Relaxed structures from a DFT study of these cases:
- the reaction Al* + en(g) → Al(en)* (en = ethylenediamine) at a top Al atom (originally bonded to 5 F) on α-AlF3(01-12) at its fivefold site
- the reaction Al(en)* + 3 F* → Al vacancy + AlF3(en)(g) (en = ethylenediamine) at a top Al atom (originally bonded to 5 F) on α-AlF3(01-12) at its fivefold site
- the reaction Al* + 3 F* → Al vacancy + AlF3(g) at a top Al atom (originally bonded to 5 F) on α-AlF3(01-12) at its fivefold site
- the reaction Al* + 3 F* + en(g) → Al vacancy + AlF3(en)(g) (en = ethylenediamine) at a top Al atom (originally bonded to 5 F) on α-AlF3(01-12) at its fivefold site
- the vacancy left by removing a top Al atom (originally bonded to 5 F) and 3 F on α-AlF3(01-12) at its fivefold site
- the etch reaction AlF3(s) + en(g) → AlF3(en)(g) (en = ethylenediamine) of bulk AlF3 (R-3c)
- a top Al atom (originally bonded to 5 F) carrying 1 en (en = ethylenediamine) on α-AlF3(01-12) at its fivefold site

They can include metastable forms and reference structures, such as a clean host or a free molecule. Learned potentials proposed many of the starting structures, and made any amorphous part.

A slab (Al48C2F144H8N2), relaxed in r2SCAN+rVV10 with the first 56 atoms held:
204
Lattice="13.872 0 0 0.5614 13.8607 0 0 0 30" pbc="T T F"
F 6.68 0.451 6
F 13.616 0.451 6.001
F 3.353 3.916 6
F 10.285 3.914 6.001
F 6.958 7.379 6.001
F 13.898 7.383 6
F 3.633 10.847 6
F 10.57 10.849 6
F 1.965 0.369 7.363
F 8.901 0.369 7.363
F 3.991 1.794 7.396
F 10.927 1.794 7.397
F 5.574 3.834 7.363
F 12.509 3.834 7.362
F 0.663 5.26 7.395
F 7.6 5.259 7.396
F 2.246 7.3 7.363
F 9.181 7.299 7.362
F 4.272 8.725 7.396
F 11.207 8.725 7.395
F 5.854 10.765 7.363
F 12.791 10.765 7.363
F 0.944 12.19 7.396
F 7.88 12.19 7.396
Al 0.153 0.141 7.579
Al 7.089 0.141 7.579
Al 3.762 3.606 7.579
Al 10.697 3.606 7.58
Al 0.434 7.072 7.579
Al 7.37 7.071 7.579
Al 4.042 10.536 7.579
Al 10.978 10.537 7.579
Al 3.605 0.18 7.966
Al 10.541 0.18 7.967
Al 0.277 3.646 7.966
Al 7.214 3.645 7.967
Al 3.886 7.111 7.966
Al 10.822 7.111 7.965
Al 0.559 10.576 7.966
Al 7.494 10.576 7.966
F 6.93 1.913 8.076
F 13.866 1.913 8.076
F 2.002 3.298 8.083
F 8.938 3.297 8.086
F 3.603 5.378 8.076
F 10.539 5.378 8.075
F 5.611 6.763 8.085
F 12.546 6.763 8.082
F 7.211 8.843 8.075
F 14.147 8.843 8.077
F 2.283 10.227 8.084
F 9.219 10.228 8.083
F 3.883 12.308 8.076
F 10.819 12.308 8.077
F 5.891 13.693 8.084
F 12.827 13.693 8.084
F 0.81 6.801 9.418
F 7.754 6.81 9.421
F 4.419 10.265 9.416
F 11.356 10.269 9.421
F 1.092 13.725 9.416
F 8.032 13.729 9.422
F 4.109 3.365 9.467
F 11.058 3.359 9.455
F 3.293 0.595 9.616
F 10.227 0.604 9.616
F 6.94 4.081 9.614
F 13.863 4.089 9.607
F 3.563 7.518 9.615
F 10.504 7.525 9.616
F 7.178 11.002 9.614
F 14.109 10.999 9.615
F 5.464 0.591 10.881
F 12.394 0.587 10.874
F 0.69 2.01 10.867
F 7.632 2.01 10.864
F 4.271 5.477 10.946
F 11.216 5.483 10.939
F 5.733 7.535 10.855
F 12.666 7.53 10.866
F 0.933 8.942 10.887
F 7.881 8.952 10.88
F 2.399 10.991 10.871
F 9.343 11 10.878
F 4.553 12.401 10.865
F 11.494 12.408 10.878
F 2.14 4.07 10.97
F 9.092 4.076 10.965
Al 0.278 0.273 11.124
Al 7.214 0.282 11.138
Al 0.545 7.2 11.127
Al 7.479 7.209 11.137
Al 4.156 10.669 11.13
Al 11.092 10.675 11.133
Al 10.835 3.736 11.212
Al 10.678 0.276 11.345
Al 0.423 3.743 11.322
Al 3.897 3.731 11.251
Al 7.359 3.744 11.347
Al 4.021 7.208 11.348
Al 0.69 10.673 11.345
Al 7.626 10.679 11.347
Al 3.749 0.269 11.352
Al 10.951 7.216 11.35
F 3.485 2.011 11.627
F 10.436 2.024 11.638
F 5.626 3.381 11.578
F 12.565 3.379 11.566
F 7.096 5.515 11.608
F 14.027 5.506 11.615
F 2.256 6.895 11.614
F 9.199 6.902 11.622
F 3.761 8.977 11.591
F 10.703 8.984 11.606
F 5.873 10.352 11.612
F 12.808 10.354 11.614
F 7.383 12.441 11.615
F 14.315 12.436 11.62
F 2.545 13.797 11.607
F 9.491 13.805 11.616
F 6.927 0.746 12.883
F 13.818 0.754 12.858
F 14.074 7.639 12.872
F 7.166 7.692 12.872
F 3.835 11.123 12.867
F 10.786 11.137 12.881
F 7.713 3.458 13.044
F 3.693 4.109 12.996
F 10.707 4.142 12.98
F 0.72 3.49 13.065
F 4.44 7.011 13.053
F 11.345 7.013 13.076
F 1.073 10.376 13.067
F 8.021 10.409 13.069
F 4.71 13.8 13.054
F 11.614 13.825 13.074
F 2.114 0.64 14.339
F 4.32 2.066 14.341
F 2.362 7.625 14.324
F 11.293 2.082 14.387
F 5.809 4.182 14.417
F 7.898 5.647 14.392
F 4.549 9.089 14.446
F 12.939 11.043 14.402
F 6 11.052 14.405
F 1.248 12.514 14.367
F 8.159 12.551 14.399
Al 0.398 0.38 14.476
Al 7.295 0.43 14.54
F 9.064 0.628 14.537
Al 0.646 7.377 14.508
Al 7.562 7.364 14.52
F 9.312 7.643 14.458
F 11.481 9.094 14.497
Al 4.255 10.819 14.514
Al 11.193 10.829 14.528
F 12.741 4.14 14.649
F 0.936 5.621 14.65
Al 10.959 3.827 14.739
Al 0.601 3.804 14.844
Al 4.094 3.819 14.824
Al 3.892 0.413 14.887
Al 10.854 0.386 14.887
F 9.248 3.447 14.891
Al 7.495 3.876 14.879
Al 4.133 7.322 14.88
Al 11.064 7.341 14.9
Al 0.834 10.794 14.895
Al 7.755 10.812 14.898
F 2.3 3.476 14.964
F 3.753 5.598 14.994
F 10.727 5.579 15.039
F 12.658 0.033 15.084
F 5.684 0.058 15.133
F 7.148 2.066 15.144
F 5.945 7.037 15.123
F 12.893 7.029 15.106
F 7.43 9.017 15.129
F 2.623 10.48 15.096
F 9.564 10.511 15.099
F 4.116 12.454 15.115
F 0.232 2.019 15.152
F 0.501 9.001 15.154
F 11.087 12.464 15.174
F 3.462 0.745 16.463
F 10.688 0.826 16.518
F 4.314 3.591 16.468
F 7.524 4.291 16.503
F 10.853 7.641 16.535
F 3.752 7.738 16.456
F 0.53 11.239 16.473
F 7.485 11.233 16.487
N 11.018 3.586 16.728
N 0.572 4.018 16.842
H 10.96 2.578 16.931
H 10.1 3.947 16.998
H 1.445 3.557 17.115
H 0.722 4.991 17.102
H 12.181 5.26 17.253
H 13.21 2.424 17.437
C 12.028 4.237 17.605
C 13.347 3.472 17.702
H 11.611 4.313 18.61
H 13.689 3.502 18.737

A slab (Al48C2F144H8N2), relaxed in r2SCAN+rVV10 with the first 56 atoms held:
204
Lattice="13.872 0 0 0.5614 13.8607 0 0 0 30" pbc="T T F"
F 6.68 0.451 6
F 13.616 0.451 6.001
F 3.353 3.916 6
F 10.285 3.914 6.001
F 6.958 7.379 6.001
F 13.898 7.383 6
F 3.633 10.847 6
F 10.57 10.849 6
F 1.965 0.369 7.363
F 8.901 0.369 7.363
F 3.991 1.794 7.396
F 10.927 1.794 7.397
F 5.574 3.834 7.363
F 12.509 3.834 7.362
F 0.663 5.26 7.395
F 7.6 5.259 7.396
F 2.246 7.3 7.363
F 9.181 7.299 7.362
F 4.272 8.725 7.396
F 11.207 8.725 7.395
F 5.854 10.765 7.363
F 12.791 10.765 7.363
F 0.944 12.19 7.396
F 7.88 12.19 7.396
Al 0.153 0.141 7.579
Al 7.089 0.141 7.579
Al 3.762 3.606 7.579
Al 10.697 3.606 7.58
Al 0.434 7.072 7.579
Al 7.37 7.071 7.579
Al 4.042 10.536 7.579
Al 10.978 10.537 7.579
Al 3.605 0.18 7.966
Al 10.541 0.18 7.967
Al 0.277 3.646 7.966
Al 7.214 3.645 7.967
Al 3.886 7.111 7.966
Al 10.822 7.111 7.965
Al 0.559 10.576 7.966
Al 7.494 10.576 7.966
F 6.93 1.913 8.076
F 13.866 1.913 8.076
F 2.002 3.298 8.083
F 8.938 3.297 8.086
F 3.603 5.378 8.076
F 10.539 5.378 8.075
F 5.611 6.763 8.085
F 12.546 6.763 8.082
F 7.211 8.843 8.075
F 14.147 8.843 8.077
F 2.283 10.227 8.084
F 9.219 10.228 8.083
F 3.883 12.308 8.076
F 10.819 12.308 8.077
F 5.891 13.693 8.084
F 12.827 13.693 8.084
F 4.143 3.339 9.42
F 0.815 6.802 9.421
F 7.747 6.808 9.424
F 4.421 10.27 9.423
F 11.356 10.266 9.418
F 1.097 13.729 9.42
F 8.027 13.735 9.423
F 11.055 3.361 9.464
F 3.292 0.605 9.615
F 10.225 0.6 9.614
F 6.921 4.072 9.619
F 13.845 4.072 9.613
F 3.57 7.538 9.614
F 10.506 7.519 9.616
F 7.179 11 9.615
F 14.116 10.999 9.615
F 5.458 0.6 10.881
F 12.396 0.586 10.872
F 0.687 2.009 10.871
F 7.606 2.017 10.886
F 2.139 4.068 10.869
F 4.276 5.485 10.882
F 11.212 5.475 10.944
F 5.734 7.535 10.874
F 12.674 7.525 10.862
F 0.946 8.944 10.881
F 7.879 8.95 10.884
F 2.409 10.992 10.876
F 9.342 10.998 10.878
F 4.556 12.413 10.88
F 11.492 12.403 10.866
F 9.073 4.063 10.959
Al 0.275 0.275 11.133
Al 7.212 0.278 11.138
Al 3.884 3.744 11.136
Al 0.549 7.202 11.135
Al 7.486 7.209 11.14
Al 4.16 10.674 11.138
Al 11.095 10.671 11.133
Al 10.829 3.731 11.231
Al 3.744 0.282 11.349
Al 10.681 0.269 11.343
Al 0.427 3.739 11.344
Al 4.022 7.214 11.348
Al 10.958 7.21 11.349
Al 0.695 10.672 11.347
Al 7.353 3.749 11.359
Al 7.629 10.678 11.351
F 3.492 2.045 11.614
F 10.434 2.013 11.627
F 5.594 3.421 11.599
F 12.566 3.391 11.609
F 7.091 5.515 11.614
F 14.047 5.503 11.617
F 2.269 6.889 11.61
F 9.2 6.896 11.617
F 3.772 8.977 11.615
F 10.703 8.979 11.595
F 5.875 10.355 11.614
F 12.813 10.35 11.61
F 7.378 12.44 11.615
F 14.322 12.436 11.614
F 2.553 13.812 11.613
F 9.486 13.805 11.61
F 6.909 0.744 12.877
F 13.836 0.743 12.867
F 3.591 4.209 12.881
F 7.164 7.673 12.877
F 14.112 7.665 12.874
F 3.851 11.143 12.876
F 10.788 11.134 12.873
F 10.594 4.118 12.976
F 4.133 0.008 13.068
F 0.872 3.469 13.055
F 7.667 3.482 13.084
F 4.411 6.944 13.068
F 11.371 7.01 13.057
F 1.088 10.395 13.066
F 8.014 10.399 13.072
F 11.628 13.806 13.058
F 12.731 4.119 14.337
F 2.12 0.638 14.417
F 4.262 2.147 14.399
F 11.237 2.069 14.36
F 2.392 7.589 14.401
F 9.318 7.615 14.392
F 4.543 9.082 14.412
F 11.495 9.09 14.445
F 6.002 11.036 14.43
F 12.946 11.046 14.4
F 1.237 12.534 14.387
F 8.152 12.536 14.396
Al 0.38 0.407 14.509
Al 7.308 0.41 14.523
F 9.056 0.618 14.455
Al 3.977 3.884 14.534
F 5.717 4.105 14.518
F 0.965 5.619 14.459
F 7.859 5.623 14.466
Al 0.65 7.355 14.522
Al 7.583 7.36 14.524
Al 4.26 10.818 14.525
Al 11.202 10.819 14.521
Al 10.992 3.834 14.746
Al 3.884 0.401 14.906
Al 10.838 0.383 14.874
Al 0.56 3.861 14.873
Al 7.5 3.852 14.923
Al 4.151 7.338 14.904
Al 11.085 7.338 14.885
Al 0.835 10.798 14.899
Al 7.77 10.796 14.912
F 9.247 3.506 15.014
F 10.752 5.591 15.002
F 5.678 0.078 15.09
F 12.637 0.058 15.1
F 7.163 2.043 15.147
F 0.243 2.053 15.117
F 2.354 3.554 15.118
F 3.831 5.539 15.118
F 5.949 7.037 15.1
F 12.901 7.028 15.104
F 0.521 9.002 15.13
F 7.448 9.002 15.144
F 2.634 10.488 15.098
F 9.572 10.493 15.091
F 4.128 12.463 15.132
F 11.077 12.455 15.146
F 3.6 0.831 16.487
F 10.577 0.791 16.492
F 0.239 4.214 16.488
F 7.286 4.225 16.542
F 3.85 7.746 16.488
F 10.79 7.716 16.484
F 0.543 11.229 16.479
F 7.5 11.229 16.494
N 11.325 3.551 16.658
H 11.021 2.593 16.86
H 12.327 3.59 16.865
H 9.698 4.809 17.163
C 10.627 4.469 17.62
H 11.264 5.342 17.771
H 9.696 1.873 18.348
H 8.496 2.994 18.325
N 9.325 2.687 18.821
C 10.293 3.765 18.93
H 11.206 3.373 19.389
H 9.901 4.521 19.616

A slab (Al48C2F144H8N2), relaxed in r2SCAN+rVV10 with the first 56 atoms held:
204
Lattice="13.872 0 0 0.5614 13.8607 0 0 0 30" pbc="T T F"
F 6.68 0.451 6
F 13.616 0.451 6.001
F 3.353 3.916 6
F 10.285 3.914 6.001
F 6.958 7.379 6.001
F 13.898 7.383 6
F 3.633 10.847 6
F 10.57 10.849 6
F 1.965 0.369 7.363
F 8.901 0.369 7.363
F 3.991 1.794 7.396
F 10.927 1.794 7.397
F 5.574 3.834 7.363
F 12.509 3.834 7.362
F 0.663 5.26 7.395
F 7.6 5.259 7.396
F 2.246 7.3 7.363
F 9.181 7.299 7.362
F 4.272 8.725 7.396
F 11.207 8.725 7.395
F 5.854 10.765 7.363
F 12.791 10.765 7.363
F 0.944 12.19 7.396
F 7.88 12.19 7.396
Al 0.153 0.141 7.579
Al 7.089 0.141 7.579
Al 3.762 3.606 7.579
Al 10.697 3.606 7.58
Al 0.434 7.072 7.579
Al 7.37 7.071 7.579
Al 4.042 10.536 7.579
Al 10.978 10.537 7.579
Al 3.605 0.18 7.966
Al 10.541 0.18 7.967
Al 0.277 3.646 7.966
Al 7.214 3.645 7.967
Al 3.886 7.111 7.966
Al 10.822 7.111 7.965
Al 0.559 10.576 7.966
Al 7.494 10.576 7.966
F 6.93 1.913 8.076
F 13.866 1.913 8.076
F 2.002 3.298 8.083
F 8.938 3.297 8.086
F 3.603 5.378 8.076
F 10.539 5.378 8.075
F 5.611 6.763 8.085
F 12.546 6.763 8.082
F 7.211 8.843 8.075
F 14.147 8.843 8.077
F 2.283 10.227 8.084
F 9.219 10.228 8.083
F 3.883 12.308 8.076
F 10.819 12.308 8.077
F 5.891 13.693 8.084
F 12.827 13.693 8.084
F 4.142 3.339 9.42
F 0.816 6.802 9.421
F 7.747 6.808 9.423
F 4.421 10.27 9.424
F 11.357 10.266 9.417
F 1.098 13.728 9.419
F 8.027 13.736 9.424
F 11.054 3.361 9.465
F 3.294 0.605 9.616
F 10.226 0.599 9.614
F 6.921 4.071 9.619
F 13.845 4.071 9.614
F 3.568 7.538 9.614
F 10.504 7.519 9.615
F 7.178 11 9.615
F 14.117 10.999 9.615
F 5.459 0.601 10.884
F 12.398 0.585 10.873
F 0.688 2.009 10.872
F 7.605 2.017 10.889
F 2.137 4.068 10.87
F 4.274 5.485 10.882
F 11.21 5.474 10.946
F 5.732 7.535 10.87
F 12.674 7.525 10.86
F 0.946 8.943 10.883
F 7.879 8.951 10.883
F 2.41 10.992 10.877
F 9.341 10.998 10.876
F 4.558 12.413 10.881
F 11.494 12.403 10.864
F 9.072 4.064 10.961
Al 0.277 0.274 11.131
Al 7.213 0.279 11.141
Al 3.882 3.743 11.135
Al 0.549 7.201 11.135
Al 7.485 7.21 11.138
Al 4.161 10.674 11.139
Al 11.095 10.671 11.13
Al 10.828 3.73 11.234
Al 3.745 0.282 11.35
Al 10.682 0.268 11.344
Al 0.425 3.739 11.347
Al 4.021 7.214 11.346
Al 10.958 7.21 11.346
Al 0.695 10.672 11.348
Al 7.351 3.75 11.359
Al 7.63 10.679 11.351
F 3.492 2.045 11.615
F 10.433 2.012 11.626
F 5.592 3.422 11.599
F 12.566 3.39 11.61
F 7.089 5.517 11.614
F 14.045 5.503 11.618
F 2.268 6.889 11.611
F 9.199 6.897 11.617
F 3.772 8.977 11.616
F 10.703 8.979 11.592
F 12.814 10.349 11.61
F 5.876 10.355 11.615
F 7.378 12.44 11.616
F 14.324 12.435 11.615
F 2.555 13.811 11.612
F 9.487 13.803 11.609
F 6.913 0.741 12.882
F 13.843 0.744 12.865
F 3.586 4.209 12.88
F 7.157 7.677 12.873
F 14.109 7.662 12.875
F 3.854 11.143 12.878
F 10.787 11.132 12.869
F 10.594 4.112 12.979
F 4.135 0.008 13.07
F 0.865 3.474 13.061
F 7.661 3.484 13.085
F 4.41 6.944 13.067
F 11.375 7.012 13.052
F 1.091 10.392 13.066
F 8.012 10.403 13.073
F 11.628 13.807 13.058
F 2.126 0.637 14.423
F 4.26 2.148 14.402
F 11.235 2.069 14.364
F 12.725 4.114 14.356
F 2.389 7.585 14.398
F 9.315 7.615 14.376
F 4.541 9.081 14.413
F 11.498 9.089 14.439
F 6.004 11.034 14.442
F 12.949 11.043 14.395
F 1.249 12.53 14.385
F 8.153 12.537 14.409
Al 0.386 0.403 14.505
Al 7.315 0.414 14.53
F 9.059 0.622 14.46
Al 3.971 3.884 14.532
F 5.711 4.108 14.516
F 0.956 5.618 14.477
F 7.853 5.627 14.463
Al 0.647 7.355 14.524
Al 7.579 7.362 14.518
Al 4.261 10.818 14.526
Al 11.204 10.817 14.515
Al 10.984 3.826 14.755
Al 3.889 0.401 14.908
Al 10.844 0.382 14.881
Al 0.552 3.856 14.886
Al 7.492 3.856 14.923
Al 4.148 7.337 14.901
Al 11.081 7.34 14.875
Al 0.837 10.798 14.898
Al 7.776 10.796 14.916
F 9.235 3.519 15.016
F 10.754 5.592 14.987
F 12.646 0.045 15.084
F 5.682 0.08 15.093
F 0.246 2.046 15.118
F 2.351 3.555 15.123
F 3.828 5.539 15.119
F 5.947 7.04 15.1
F 12.896 7.034 15.109
F 0.524 9.001 15.133
F 7.45 9.001 15.145
F 2.636 10.489 15.103
F 9.574 10.486 15.087
F 11.077 12.449 15.138
F 4.132 12.464 15.136
F 7.158 2.05 15.15
F 3.613 0.83 16.492
F 10.612 0.768 16.494
F 0.231 4.197 16.503
F 7.267 4.247 16.54
F 3.843 7.742 16.487
F 10.769 7.72 16.473
F 0.537 11.228 16.477
F 7.514 11.217 16.503
N 11.271 3.555 16.679
H 10.828 2.658 16.933
H 12.265 3.474 16.899
H 9.812 5.021 17.113
C 10.684 4.582 17.597
H 11.412 5.378 17.749
H 8.395 3.328 18.241
N 9.26 2.913 18.572
C 10.237 3.943 18.897
H 9.051 2.326 19.367
H 11.089 3.472 19.397
H 9.869 4.739 19.56

A slab (Al48C2F144H8N2), relaxed in r2SCAN+rVV10 with the first 56 atoms held:
204
Lattice="13.872 0 0 0.5614 13.8607 0 0 0 30" pbc="T T F"
F 6.68 0.451 6
F 13.616 0.451 6.001
F 3.353 3.916 6
F 10.285 3.914 6.001
F 6.958 7.379 6.001
F 13.898 7.383 6
F 3.633 10.847 6
F 10.57 10.849 6
F 1.965 0.369 7.363
F 8.901 0.369 7.363
F 3.991 1.794 7.396
F 10.927 1.794 7.397
F 5.574 3.834 7.363
F 12.509 3.834 7.362
F 0.663 5.26 7.395
F 7.6 5.259 7.396
F 2.246 7.3 7.363
F 9.181 7.299 7.362
F 4.272 8.725 7.396
F 11.207 8.725 7.395
F 5.854 10.765 7.363
F 12.791 10.765 7.363
F 0.944 12.19 7.396
F 7.88 12.19 7.396
Al 0.153 0.141 7.579
Al 7.089 0.141 7.579
Al 3.762 3.606 7.579
Al 10.697 3.606 7.58
Al 0.434 7.072 7.579
Al 7.37 7.071 7.579
Al 4.042 10.536 7.579
Al 10.978 10.537 7.579
Al 3.605 0.18 7.966
Al 10.541 0.18 7.967
Al 0.277 3.646 7.966
Al 7.214 3.645 7.967
Al 3.886 7.111 7.966
Al 10.822 7.111 7.965
Al 0.559 10.576 7.966
Al 7.494 10.576 7.966
F 6.93 1.913 8.076
F 13.866 1.913 8.076
F 2.002 3.298 8.083
F 8.938 3.297 8.086
F 3.603 5.378 8.076
F 10.539 5.378 8.075
F 5.611 6.763 8.085
F 12.546 6.763 8.082
F 7.211 8.843 8.075
F 14.147 8.843 8.077
F 2.283 10.227 8.084
F 9.219 10.228 8.083
F 3.883 12.308 8.076
F 10.819 12.308 8.077
F 5.891 13.693 8.084
F 12.827 13.693 8.084
F 4.143 3.339 9.419
F 0.816 6.803 9.42
F 7.747 6.808 9.424
F 4.421 10.27 9.423
F 11.356 10.265 9.418
F 1.097 13.728 9.42
F 8.027 13.734 9.422
F 11.055 3.361 9.466
F 3.292 0.605 9.615
F 10.225 0.599 9.614
F 6.921 4.074 9.618
F 13.844 4.073 9.612
F 3.571 7.538 9.614
F 10.507 7.518 9.617
F 7.178 11 9.615
F 14.115 11.001 9.615
F 5.457 0.599 10.88
F 12.396 0.585 10.873
F 0.686 2.009 10.869
F 7.605 2.016 10.883
F 2.138 4.068 10.865
F 4.276 5.486 10.881
F 11.212 5.475 10.947
F 5.734 7.535 10.875
F 12.674 7.525 10.865
F 0.947 8.945 10.879
F 7.88 8.95 10.883
F 2.409 10.993 10.876
F 9.342 10.996 10.878
F 4.556 12.413 10.882
F 11.492 12.402 10.866
F 9.073 4.064 10.958
Al 0.275 0.275 11.133
Al 7.211 0.279 11.137
Al 3.883 3.744 11.134
Al 0.55 7.203 11.134
Al 7.487 7.209 11.14
Al 4.16 10.675 11.138
Al 11.095 10.669 11.132
Al 10.829 3.731 11.236
Al 3.743 0.283 11.349
Al 10.68 0.268 11.343
Al 0.426 3.74 11.342
Al 4.023 7.214 11.348
Al 0.695 10.674 11.347
Al 7.353 3.749 11.356
Al 10.959 7.208 11.351
Al 7.63 10.678 11.35
F 3.492 2.046 11.613
F 10.434 2.012 11.629
F 5.594 3.422 11.597
F 12.566 3.391 11.609
F 7.091 5.515 11.614
F 14.047 5.504 11.616
F 2.27 6.89 11.611
F 9.201 6.897 11.619
F 3.772 8.978 11.615
F 10.705 8.978 11.597
F 5.876 10.355 11.614
F 12.814 10.35 11.611
F 7.378 12.44 11.614
F 14.323 12.437 11.615
F 2.553 13.813 11.613
F 9.485 13.804 11.609
F 6.905 0.742 12.875
F 13.837 0.744 12.87
F 3.588 4.211 12.877
F 7.168 7.68 12.876
F 14.114 7.674 12.87
F 3.852 11.142 12.877
F 10.787 11.13 12.873
F 10.594 4.119 12.981
F 4.13 0.009 13.07
F 0.871 3.463 13.05
F 7.672 3.473 13.078
F 4.411 6.946 13.069
F 11.367 7.005 13.063
F 1.089 10.4 13.067
F 8.013 10.404 13.073
F 11.629 13.8 13.056
F 11.235 2.065 14.35
F 12.73 4.119 14.335
F 2.119 0.641 14.423
F 9.054 0.619 14.441
F 4.263 2.146 14.403
F 0.972 5.622 14.418
F 7.863 5.623 14.434
F 2.397 7.592 14.412
F 9.323 7.612 14.414
F 4.545 9.082 14.417
F 6.002 11.038 14.434
F 12.945 11.044 14.401
F 1.234 12.539 14.399
F 8.15 12.537 14.409
Al 0.378 0.415 14.514
Al 7.307 0.414 14.522
Al 3.979 3.885 14.528
F 5.718 4.107 14.493
Al 0.655 7.354 14.515
Al 7.586 7.357 14.521
F 11.495 9.086 14.454
Al 4.259 10.818 14.525
Al 11.201 10.816 14.521
Al 10.995 3.826 14.755
Al 3.884 0.402 14.907
Al 10.833 0.383 14.871
Al 0.562 3.87 14.865
Al 7.5 3.857 14.911
Al 4.157 7.336 14.907
Al 11.092 7.33 14.892
Al 0.834 10.799 14.901
Al 7.769 10.795 14.913
F 9.246 3.506 15.017
F 10.754 5.582 15.025
F 5.678 0.079 15.091
F 12.634 0.063 15.102
F 7.162 2.047 15.145
F 0.243 2.062 15.122
F 2.357 3.556 15.109
F 3.836 5.538 15.12
F 5.955 7.033 15.099
F 12.909 7.021 15.102
F 0.522 9 15.127
F 7.447 9.001 15.14
F 2.633 10.49 15.101
F 9.571 10.49 15.092
F 4.127 12.463 15.132
F 11.075 12.453 15.144
F 3.607 0.823 16.493
F 10.562 0.788 16.485
F 0.261 4.269 16.469
F 7.273 4.258 16.519
F 3.863 7.743 16.494
F 10.816 7.705 16.498
F 0.538 11.22 16.484
F 7.501 11.216 16.501
N 11.339 3.509 16.658
H 11.084 2.533 16.848
H 12.333 3.577 16.907
H 9.55 4.354 17.416
H 10.98 5.382 17.543
C 10.615 4.359 17.651
C 10.854 3.85 19.061
H 10.429 2.846 19.156
N 12.288 3.756 19.31
H 12.701 4.676 19.412
H 10.305 4.5 19.756
H 12.48 3.247 20.162
